Relaxed surfaces of Bi2SO6 (C2/c)

Miller indices refer to the conventional cell with roughly a = 14.2 Å, b = 4.2 Å, c = 8.2 Å, beta = 106.8°. A slab's termination, or an adsorbate's site, needn't be the most stable one. Unless it was free, the lattice is the bulk crystal's, which may come from another functional.

A (001) slab (8 Bi, 24 O and 4 S atoms), relaxed in r2SCAN:
36
Lattice="4.2298 0 0 -2.1149 7.113 0 0 0 28.8439" pbc="T T F"
O 2.939 1.109 7.267
Bi 0.054 3.173 7.492
O 2.143 3.975 7.819
O -0.481 6.353 8.102
S 2.205 0.549 8.426
O 1.129 1.537 8.794
O -0.043 3.81 9.538
O 3.082 0.426 9.609
Bi 2.158 4.866 9.774
Bi -0.065 2.082 11.188
O -1.077 6.843 11.322
O 2.198 3.187 11.385
O 0.538 5.312 12.212
S -0.223 6.549 12.489
O 2.774 0.598 12.759
O 0.126 2.659 13.47
Bi 2.05 3.743 13.724
O -1.081 6.342 13.679
Bi 0.065 1.024 15.12
O 1.081 5.538 15.165
O 1.989 2.108 15.374
O -0.659 4.169 16.085
S 0.223 5.331 16.355
O -0.538 6.568 16.632
O -0.083 1.58 17.458
O 1.077 5.037 17.522
Bi 2.18 2.686 17.656
Bi 2.072 7.014 19.07
O -0.967 4.341 19.235
O 2.158 0.958 19.306
O 0.985 3.23 20.05
S -0.09 4.218 20.418
O 0.481 5.527 20.742
O -0.028 0.792 21.025
Bi 2.061 1.594 21.351
O -0.824 3.659 21.577

A (20-1) slab (8 Bi, 24 O and 4 S atoms), relaxed in r2SCAN:
36
Lattice="4.2298 0 0 2.1149 9.1816 0 0 0 25.3711" pbc="T T F"
O 1.442 3.209 7.211
O 2.816 5.2 7.41
O 2.232 8.165 7.717
S 2.06 4.163 8.134
Bi 4.267 1.096 8.203
Bi 4.087 7.216 8.226
O 2.1 0.361 8.924
O 5.282 4.838 9.004
O 2.937 3.354 9.054
O 3.21 6.231 10.148
O 4.356 1.565 10.413
O 5.604 7.779 10.396
Bi 4.213 3.802 11.096
S 2.324 6.942 11.139
Bi 2.147 0.821 11.184
O 2.191 2.985 11.838
O 1.667 5.915 11.965
O 3.184 7.782 11.986
O 0.448 1.369 13.407
O 5.276 8.684 13.385
O 4.154 4.299 13.533
S 4.021 0.342 14.232
Bi 4.197 6.463 14.187
Bi 2.131 3.482 14.275
O 1.988 5.719 14.958
O 2.855 8.686 14.975
O 3.135 1.053 15.223
O 3.408 3.93 16.317
O 1.063 2.446 16.368
O 4.244 6.923 16.447
Bi 2.258 0.069 17.145
S 4.285 3.121 17.237
Bi 2.077 6.188 17.168
O 1.998 8.301 17.654
O 3.528 2.084 17.961
O 4.902 4.075 18.16

A (31-1) slab (16 Bi, 48 O and 8 S atoms), relaxed in r2SCAN with the first 24 atoms held:
72
Lattice="9.218 0 0 -4.4965 8.2799 0 0 0 26.4105" pbc="T T F"
O -1.04 2.277 11.252
O -2.607 4.971 11.363
Bi 4.699 6.372 11.375
Bi 1.964 4.042 11.942
O 0.051 5.443 11.954
O -1.516 8.138 12.065
S -0.752 1.707 12.587
O 8.001 0.31 12.721
O 2.87 5.925 12.745
O 0.709 1.736 12.83
O 5.303 1.719 12.806
Bi 1.106 7.489 12.994
Bi -1.72 5.059 13.417
O 3.173 2.533 13.581
O 7.797 2.55 13.605
O 5.099 3.959 13.69
O -3.484 6.624 13.665
S 4.634 2.561 13.824
O 0.901 4.411 14.345
Bi 1.918 0.227 14.468
O -0.666 7.106 14.456
Bi 3.905 6.177 15.036
O 1.992 7.578 15.048
O 4.921 1.992 15.159
O 5.131 5.936 6.853
O -1.667 6.23 7.317
Bi 3.474 0.873 7.594
O -3.166 8.063 7.621
O 1.952 2.355 7.727
S -3.07 6.549 7.67
O 6.076 0.144 8.047
O 4.435 2.683 8.45
Bi 2.883 4.252 8.456
Bi 0.049 1.966 8.937
O -1.728 3.413 9.033
O -3.245 6.105 9.112
S 2.024 7.861 9.326
O 3.507 7.81 9.413
O 1.513 6.491 9.545
O 1.021 3.779 9.706
O -1.09 8.192 9.672
Bi -0.947 5.34 9.835
Bi 5.742 2.871 10.239
O 6.022 0.463 10.437
O 1.223 0.494 10.515
O 3.74 4.562 10.496
S 2.672 0.583 10.816
O 3.1 1.975 10.842
O 0.782 2.294 15.569
S 1.209 3.686 15.594
O 2.659 3.775 15.895
O 4.863 7.987 15.914
O 7.078 3.806 15.974
Bi 7.358 1.398 16.172
Bi 0.332 7.209 16.575
O 2.861 0.49 16.705
O 0.475 4.357 16.739
O -2.127 6.058 16.866
O 5.096 4.739 16.997
S 6.579 4.687 17.085
O 2.631 6.443 17.299
O 5.61 0.856 17.378
Bi 3.833 2.303 17.474
Bi 0.999 0.017 17.955
O -0.553 1.586 17.961
O -2.195 4.125 18.364
O 1.93 1.914 18.684
S 2.455 5.999 18.741
Bi 0.407 3.396 18.817
O 2.552 4.486 18.79
O 1.052 6.318 19.094
O 3.473 6.613 19.557

A (110) slab (12 Bi, 36 O and 6 S atoms), relaxed in r2SCAN:
54
Lattice="7.4208 0 0 -2.2486 7.8755 0 0 0 25.3178" pbc="T T F"
Bi 4.349 1.239 7.494
O 2.029 1.446 7.54
O 1.395 3.772 7.54
Bi 3.207 5.229 7.46
O 0.933 6.611 7.735
O 4.485 3.423 7.852
O 3.531 7.429 7.881
S 1.345 2.511 8.344
O -1.392 6.022 8.296
O -0.055 2.129 8.569
S -0.054 6.353 8.814
O 4.759 1.369 9.608
O 2.085 2.705 9.606
O 3.586 5.312 9.561
O 0.403 5.227 9.656
O -0.181 7.572 9.656
Bi 5.269 3.705 9.901
Bi 4.269 7.564 9.886
Bi 3.259 0.907 11.333
Bi 2.072 4.885 11.394
O 2.651 7.153 11.48
O 3.838 3.235 11.63
O 0.729 1.088 11.663
O 0.035 3.392 11.653
O 5.405 5.799 11.655
S 0.127 2.165 12.472
O 0.209 6.463 12.466
S -1.17 6.055 12.846
O 6.169 1.757 12.852
O 0.972 2.421 13.662
O -1.078 4.828 13.664
O 2.539 4.985 13.688
O -1.772 7.131 13.654
O 3.727 1.066 13.838
Bi 4.305 3.335 13.924
Bi 3.119 7.312 13.985
Bi 2.108 0.656 15.432
Bi 1.109 4.514 15.417
O 6.559 0.647 15.661
O 5.974 2.993 15.662
O 4.293 5.514 15.712
O 1.619 6.851 15.71
O 2.792 2.908 15.757
S 6.431 1.867 16.504
O -0.988 6.09 16.749
O 0.349 2.198 17.021
S 5.032 5.709 16.974
O 2.846 0.791 17.437
O 1.892 4.796 17.466
O 5.444 1.608 17.582
O 4.983 4.448 17.778
O 4.348 6.773 17.777
Bi 2.028 6.981 17.823
Bi 3.171 2.991 17.858

A (310) slab (16 Bi, 48 O and 8 S atoms), relaxed in r2SCAN:
72
Lattice="8.1903 0 0 2.0374 9.3112 0 0 0 26.3109" pbc="T T F"
O 3.029 7.038 7.414
O 5.405 7.451 7.374
O 8.062 9.271 7.612
O 6.094 3.282 7.73
O 8.374 6.833 7.829
O 3.937 9.282 7.811
S 4.142 7.773 8.017
O 2.042 2.802 8.174
Bi 0.416 1.483 8.348
Bi 4.495 2.154 8.495
S 8.277 8.139 8.517
Bi 6.269 5.196 8.646
Bi 1.985 4.981 8.666
O 9.554 8.406 9.269
O 4.148 4.185 9.471
O 8.17 4.407 9.521
O 4.19 7.495 9.489
O 7.183 8.044 9.513
O 6.13 1.821 10.155
O 0.893 1.015 10.451
O 3.315 1.014 10.499
O 2.069 5.665 10.829
O 6.125 5.498 11.016
S 2.12 1.474 11.22
O 2.077 2.938 11.32
S 6.129 1.729 11.647
Bi 2.045 7.776 11.555
Bi 6.156 7.764 11.629
Bi 4.085 4.718 11.677
Bi 8.202 4.708 11.697
O 6.105 0.318 12.096
O 7.358 2.36 12.15
O 4.948 2.418 12.193
O 8.22 6.92 12.261
O 4.041 6.933 12.397
O 2.037 0.802 12.529
O 6.154 4.962 13.782
O 6.187 8.142 13.914
O 3.242 3.346 14.118
O 2.008 8.156 14.05
O 0.833 3.405 14.161
O 2.085 5.447 14.215
Bi 4.105 1.047 14.634
Bi 8.179 1.056 14.614
S 2.061 4.035 14.664
Bi 4.071 7.312 14.682
Bi 8.183 7.3 14.756
O 6.113 2.826 14.991
S 6.07 4.291 15.091
O 2.065 0.266 15.295
O 6.121 0.099 15.482
O 4.875 4.75 15.812
O 7.297 4.749 15.86
O 2.06 3.943 16.156
O 8.21 1.357 16.79
O 4.043 1.58 16.84
O 3.045 7.032 16.798
O 6.038 7.581 16.822
O 8.864 6.669 17.042
Bi 6.205 0.783 17.645
Bi 1.921 0.568 17.665
Bi 3.695 3.61 17.816
S 1.951 6.936 17.794
Bi 7.774 4.281 17.963
O 6.148 2.963 18.136
S 6.086 7.303 18.294
O 6.29 5.794 18.5
O 1.853 8.242 18.482
O 2.097 2.483 18.581
O 2.166 5.805 18.699
O 4.823 7.624 18.937
O 7.199 8.038 18.897

A (111) slab (12 Bi, 36 O and 6 S atoms), relaxed in r2SCAN:
54
Lattice="7.4208 0 0 -1.0431 9.1588 0 0 0 26.0128" pbc="T T F"
O 1.813 3.679 7.621
O 1.633 6.118 7.94
O 4.693 6.223 8.382
S 1.386 4.749 8.488
O -0.099 4.592 8.72
Bi 3.226 7.617 8.728
Bi 6.435 1.881 8.925
O 5.071 3.378 9.517
O 6.254 8.721 9.544
O 2.113 4.67 9.794
O 1.227 9.066 9.778
O 4.949 0.812 9.946
Bi 5.602 5.429 10.057
O 0.237 6.955 10.397
S 0.034 8.424 10.365
Bi 3.325 2.376 10.495
O 0.394 2.266 10.588
O 3.464 7.184 10.801
O -0.196 8.913 11.742
O 3.665 4.108 11.85
O 0.024 4.346 11.759
S 0.046 2.886 11.941
Bi 2.157 5.729 12.052
Bi 4.235 8.913 12.152
O 6.151 2.379 12.324
O 3.65 1.239 12.462
O 1.117 2.528 12.869
O 5.26 6.631 13.143
O 2.728 7.92 13.55
O 0.227 6.779 13.689
Bi 2.143 0.246 13.861
Bi 4.22 3.43 13.96
S 6.332 6.273 14.071
O 2.713 5.051 14.163
O 6.574 0.245 14.271
O 6.354 4.813 14.254
O 2.913 1.975 15.212
O 5.984 6.892 15.425
Bi 3.052 6.782 15.518
S 6.344 0.735 15.648
O 6.141 2.204 15.616
Bi 0.775 3.73 15.955
O 1.429 8.347 16.066
O 5.15 0.092 16.235
O 4.265 4.489 16.219
O 0.123 0.438 16.469
O 1.307 5.781 16.495
Bi -0.057 7.278 17.088
Bi 3.152 1.542 17.285
O 6.477 4.566 17.293
S 4.991 4.41 17.525
O 1.684 2.936 17.631
O 4.744 3.04 18.073
O 4.565 5.48 18.391
